Relaxed crystal structures

AuInO2 (R-3m), relaxed in r2SCAN:
{"group": "R-3m", "cell": {"a": 3.319, "c": 18.548}, "sites": [["Au", "3a", 0, 0, 0], ["In", "3b", 0, 0, 0.5], ["O", "6c", 0, 0, 0.1105]]}

Ba2InNbO6 (Fm-3m), relaxed in r2SCAN:
{"group": "Fm-3m", "cell": {"a": 8.307}, "sites": [["Ba", "8c", 0.25, 0.25, 0.25], ["In", "4a", 0, 0, 0], ["Nb", "4b", 0.5, 0.5, 0.5], ["O", "24e", 0.2603, 0, 0]]}

Y3InN4 (R-3m), relaxed in r2SCAN:
{"group": "R-3m", "cell": {"a": 3.441, "c": 33.041}, "sites": [["In", "3a", 0, 0, 0], ["Y", "3b", 0, 0, 0.5], ["Y", "6c", 0, 0, 0.2526], ["N", "6c", 0, 0, 0.1238], ["N", "6c", 0, 0, 0.3733]]}

Y3InN4 (Cmmm), relaxed in r2SCAN:
{"group": "Cmmm", "cell": {"a": 9.745, "b": 6.785, "c": 3.432}, "sites": [["In", "2a", 0, 0, 0], ["Y", "2b", 0.5, 0, 0], ["Y", "4f", 0.25, 0.25, 0.5], ["N", "4g", 0.2553, 0, 0], ["N", "4j", 0, 0.2479, 0.5]]}

Y4InN5 (I4/m), relaxed in r2SCAN:
{"group": "I4/m", "cell": {"a": 7.669, "c": 4.864}, "sites": [["In", "2a", 0, 0, 0], ["Y", "8h", 0.202, 0.3997, 0], ["N", "2b", 0, 0, 0.5], ["N", "8h", 0.3028, 0.1028, 0]]}

Ac2InWO3N3 (R3), relaxed in r2SCAN:
{"group": "R3", "cell": {"a": 5.862, "c": 14.359}, "sites": [["In", "3a", 0, 0, 0], ["W", "3a", 0, 0, 0.5158], ["Ac", "3a", 0, 0, 0.2644], ["Ac", "3a", 0, 0, 0.7592], ["N", "9b", 0.5465, 0.9863, 0.2415], ["O", "9b", 0.4482, 0.0258, 0.7452]]}

LiInTh2N4 (Cmmm), relaxed in r2SCAN:
{"group": "Cmmm", "cell": {"a": 9.361, "b": 7.291, "c": 3.573}, "sites": [["In", "2a", 0, 0, 0], ["Li", "2b", 0.5, 0, 0], ["Th", "4f", 0.25, 0.25, 0.5], ["N", "4g", 0.2612, 0, 0], ["N", "4j", 0, 0.2122, 0.5]]}

Y4InN5 (C2/m), relaxed in r2SCAN:
{"group": "C2/m", "cell": {"a": 11.336, "b": 3.441, "c": 8.38, "beta": 119.11}, "sites": [["In", "2a", 0, 0, 0], ["Y", "4i", 0.2018, 0, 0.8018], ["Y", "4i", 0.4014, 0, 0.6046], ["N", "2c", 0, 0, 0.5], ["N", "4i", 0.2028, 0, 0.3022], ["N", "4i", 0.6, 0, 0.9005]]}

Y4InN5 (R3m), relaxed in r2SCAN:
{"group": "R3m", "cell": {"a": 3.476, "c": 43.379}, "sites": [["In", "3a", 0, 0, 0.351], ["Y", "3a", 0, 0, 0.0883], ["Y", "3a", 0, 0, 0.4873], ["Y", "3a", 0, 0, 0.8858], ["Y", "3a", 0, 0, 0.2844], ["N", "3a", 0, 0, -0.0101], ["N", "3a", 0, 0, 0.3976], ["N", "3a", 0, 0, 0.7928], ["N", "3a", 0, 0, 0.1913], ["N", "3a", 0, 0, 0.5899]]}

Y4InN5 (R-3m), relaxed in r2SCAN:
{"group": "R-3m", "cell": {"a": 3.445, "c": 41.518}, "sites": [["In", "3a", 0, 0, 0], ["Y", "6c", 0, 0, 0.2008], ["Y", "6c", 0, 0, 0.3975], ["N", "3b", 0, 0, 0.5], ["N", "6c", 0, 0, 0.0984], ["N", "6c", 0, 0, 0.3015]]}

Y4InN5 (I4/m), relaxed in PBEsol:
{"group": "I4/m", "cell": {"a": 7.621, "c": 4.827}, "sites": [["In", "2a", 0, 0, 0], ["Y", "8h", 0.202, 0.4, 0], ["N", "2b", 0, 0, 0.5], ["N", "8h", 0.3046, 0.1039, 0]]}
